Relaxed structures: Fm-3m Al(110) on I-42d AgInTe2(110)

11 cells of Al(110) on 2 of AgInTe2(110), with [3-3-2] along [1-10]; the film is strained by −1.5% and −3.8% in the plane and +3.1% along its normal. The learned potential PET-MAD placed the film on the substrate, for up to three pairs of terminations. DFT then relaxed up to 6 Å on each side of the interface, with the rest of the substrate held and the rest of the film rigid, and the same atoms of each slab alone.

The interface (Ag20Al99In20Te40), relaxed in r2SCAN+rVV10:
179
Lattice="5.3875 7.4418 0 -10.2796 7.4418 0 0 0 48" pbc="T T F"
Te -1.247 6.55 6.568
Te -3.693 13.991 6.568
Te -6.416 10.289 7.07
Te 1.418 10.289 7.07
In -1.621 4.16 7.767
Ag -6.917 7.601 7.82
Ag 0.917 7.601 7.82
In -4.067 11.602 7.767
Ag -2.165 7.15 9.09
Ag -4.611 14.591 9.09
Te 0.016 2.611 9.398
In 2.587 3.719 9.392
Te -4.969 6.512 9.401
Te 2.864 6.512 9.401
Te -2.43 10.053 9.398
In 0.141 11.161 9.392
Ag -1.223 3.721 11.643
Te -1.173 6.496 11.624
In -6.363 7.442 11.643
In 1.471 7.442 11.643
Ag -3.669 11.163 11.643
Te -3.619 13.938 11.624
Te -3.843 2.807 11.663
Te -6.289 10.248 11.663
In 0 0 13.94
Te 0.073 2.807 13.921
Ag -5.14 3.721 13.94
Ag 2.694 3.721 13.94
In -2.446 7.442 13.94
Te -2.373 10.248 13.921
Te -5.089 6.496 13.96
Te 2.744 6.496 13.96
In -1.223 3.721 16.237
Ag -6.363 7.442 16.237
Ag 1.471 7.442 16.237
Te -6.312 10.217 16.217
Te 1.521 10.217 16.217
In -3.669 11.163 16.237
Te -8.983 6.527 16.257
Te -1.15 6.528 16.257
Ag 0 0 18.534
In -5.14 3.721 18.534
In 2.694 3.721 18.534
Te -5.066 6.527 18.514
Te 2.767 6.527 18.514
Ag -2.446 7.442 18.534
Te 0.05 2.775 18.553
Te -2.396 10.217 18.553
Ag -1.223 3.721 20.831
Te -1.173 6.496 20.811
In -6.363 7.442 20.831
In 1.471 7.442 20.831
Ag -3.669 11.163 20.831
Te -3.619 13.938 20.811
Te -3.843 2.807 20.85
Te -6.289 10.248 20.85
In 0 0 23.127
Te 0.073 2.807 23.108
Ag -5.14 3.721 23.127
Ag 2.694 3.721 23.127
Te -5.089 6.496 23.147
Te 2.744 6.496 23.147
In -2.446 7.442 23.127
Te -2.373 10.248 23.108
Te -6.273 10.034 25.241
In -1.324 3.739 25.317
Ag -6.675 7.247 25.337
Ag 1.246 7.371 25.278
Te 1.51 10.114 25.262
In -3.723 11.188 25.378
Te -1.339 6.533 25.629
Te -3.91 13.974 25.691
Te -4.918 6.777 27.535
Te -0.2 2.506 27.566
In -4.672 3.91 27.641
Te 2.371 6.138 27.565
Te -2.083 10.465 27.588
In -7.496 10.707 27.67
Ag -1.393 6.452 28.605
Ag -4.946 13.239 28.551
Al -1.458 3.958 29.607
Al -2.798 12.131 29.714
Al 0.25 0.768 29.913
Al 0.845 5.526 29.891
Al -3.489 7.526 29.934
Al -1.04 8.862 29.888
Al -5.271 10.866 29.943
Al -5.904 6.168 29.967
Al 3.245 6.908 30.023
Al 1.408 10.204 29.959
Al -7.639 9.492 30.066
Al -1.87 1.802 31.34
Al -3.704 5.168 31.329
Al -3.149 9.881 31.336
Al 0.517 3.18 31.358
Al 2.915 4.515 31.403
Al -1.316 6.463 31.354
Al -7.956 7.126 31.386
Al 1.089 7.841 31.36
Al -5.54 8.516 31.39
Al -0.742 11.244 31.35
Al -4.921 13.256 31.381
Al 0.224 0.757 32.81
Al -1.61 4.163 32.792
Al 0.789 5.505 32.845
Al -3.414 7.507 32.841
Al -1.021 8.838 32.777
Al 1.384 10.23 32.798
Al -5.239 10.907 32.808
Al -2.843 12.251 32.816
Al -5.831 6.137 32.851
Al 3.223 6.866 32.85
Al -7.662 9.536 32.852
Al -1.884 1.781 34.291
Al 0.503 3.122 34.286
Al 2.923 4.47 34.289
Al -3.718 5.132 34.292
Al -1.315 6.505 34.313
Al -7.951 7.168 34.307
Al 1.088 7.865 34.292
Al -5.541 8.532 34.292
Al -3.124 9.882 34.271
Al -0.726 11.215 34.286
Al -4.95 13.268 34.302
Al 0.222 0.751 35.755
Al -1.602 4.133 35.755
Al 0.802 5.486 35.755
Al -5.83 6.163 35.755
Al 3.205 6.839 35.755
Al -3.426 7.516 35.755
Al -1.022 8.869 35.755
Al -7.654 9.546 35.755
Al 1.381 10.222 35.755
Al -5.25 10.899 35.755
Al -2.846 12.252 35.755
Al -1.894 1.763 37.222
Al 0.51 3.117 37.222
Al 2.914 4.47 37.222
Al -3.718 5.146 37.222
Al -1.314 6.499 37.222
Al -7.945 7.176 37.222
Al 1.09 7.852 37.222
Al -5.542 8.529 37.222
Al -3.138 9.882 37.222
Al -0.734 11.235 37.222
Al -4.962 13.264 37.222
Al 0.215 0.75 38.647
Al -1.609 4.132 38.647
Al 0.795 5.486 38.647
Al -5.836 6.162 38.647
Al 3.199 6.839 38.647
Al -3.433 7.515 38.647
Al -1.029 8.868 38.647
Al -7.66 9.545 38.647
Al 1.375 10.221 38.647
Al -5.257 10.898 38.647
Al -2.853 12.251 38.647
Al -1.903 1.762 40.125
Al 0.501 3.115 40.125
Al 2.905 4.468 40.125
Al -3.727 5.145 40.125
Al -1.323 6.498 40.125
Al -7.954 7.174 40.125
Al 1.081 7.851 40.125
Al -5.551 8.527 40.125
Al -3.147 9.88 40.125
Al -0.743 11.234 40.125
Al -4.971 13.263 40.125
Al 0.21 0.746 41.524
Al -1.614 4.129 41.524
Al 0.789 5.482 41.524
Al -5.842 6.158 41.524
Al 3.193 6.835 41.524
Al -3.438 7.511 41.524
Al -1.035 8.864 41.524
Al -7.666 9.541 41.524
Al 1.369 10.217 41.524
Al -5.262 10.894 41.524
Al -2.858 12.247 41.524

The strained slab of Fm-3m Al(110) alone (Al99), relaxed in r2SCAN+rVV10:
99
Lattice="5.3875 7.4418 0 -10.2796 7.4418 0 0 0 25.6" pbc="T T F"
Al 0.204 0.752 7.022
Al -1.62 4.134 7.022
Al 0.784 5.487 7.022
Al -5.848 6.164 7.022
Al 3.188 6.841 7.022
Al -3.444 7.517 7.022
Al -1.04 8.87 7.022
Al -7.672 9.547 7.022
Al 1.364 10.223 7.022
Al -5.268 10.9 7.022
Al -2.864 12.253 7.022
Al -1.91 1.767 8.418
Al 0.494 3.12 8.418
Al 2.898 4.473 8.418
Al -3.734 5.15 8.418
Al -1.33 6.503 8.418
Al -7.961 7.179 8.418
Al 1.074 7.856 8.418
Al -5.558 8.532 8.418
Al -3.154 9.886 8.418
Al -0.75 11.239 8.418
Al -4.978 13.268 8.418
Al 0.204 0.752 9.866
Al -1.62 4.135 9.866
Al 0.784 5.488 9.866
Al -5.847 6.165 9.866
Al 3.188 6.841 9.866
Al -3.444 7.518 9.866
Al -1.04 8.871 9.866
Al -7.671 9.547 9.866
Al 1.364 10.224 9.866
Al -5.268 10.9 9.866
Al -2.864 12.253 9.866
Al -1.909 1.767 11.336
Al 0.494 3.121 11.336
Al 2.898 4.474 11.336
Al -3.733 5.15 11.336
Al -1.329 6.503 11.336
Al -7.961 7.18 11.336
Al 1.074 7.856 11.336
Al -5.557 8.533 11.336
Al -3.153 9.886 11.336
Al -0.75 11.239 11.336
Al -4.977 13.268 11.336
Al 0.204 0.753 12.797
Al -1.62 4.136 12.797
Al 0.784 5.489 12.797
Al -5.847 6.165 12.797
Al 3.188 6.842 12.797
Al -3.443 7.518 12.797
Al -1.04 8.871 12.797
Al -7.671 9.548 12.797
Al 1.364 10.225 12.797
Al -5.268 10.901 12.797
Al -2.864 12.254 12.797
Al -1.911 1.766 14.264
Al 0.493 3.119 14.264
Al 2.897 4.472 14.264
Al -3.735 5.149 14.264
Al -1.331 6.502 14.264
Al -7.963 7.178 14.264
Al 1.073 7.855 14.264
Al -5.559 8.531 14.264
Al -3.155 9.884 14.264
Al -0.751 11.237 14.264
Al -4.979 13.267 14.264
Al 0.198 0.752 15.69
Al -1.626 4.135 15.69
Al 0.778 5.488 15.69
Al -5.854 6.164 15.69
Al 3.182 6.841 15.69
Al -3.45 7.518 15.69
Al -1.046 8.871 15.69
Al -7.678 9.547 15.69
Al 1.358 10.224 15.69
Al -5.274 10.9 15.69
Al -2.87 12.253 15.69
Al -1.92 1.764 17.168
Al 0.484 3.118 17.168
Al 2.888 4.471 17.168
Al -3.744 5.147 17.168
Al -1.34 6.5 17.168
Al -7.972 7.177 17.168
Al 1.064 7.853 17.168
Al -5.568 8.53 17.168
Al -3.164 9.883 17.168
Al -0.76 11.236 17.168
Al -4.988 13.266 17.168
Al 0.192 0.748 18.567
Al -1.632 4.131 18.567
Al 0.772 5.484 18.567
Al -5.86 6.161 18.567
Al 3.176 6.837 18.567
Al -3.456 7.514 18.567
Al -1.052 8.867 18.567
Al -7.684 9.543 18.567
Al 1.352 10.22 18.567
Al -5.28 10.896 18.567
Al -2.876 12.249 18.567
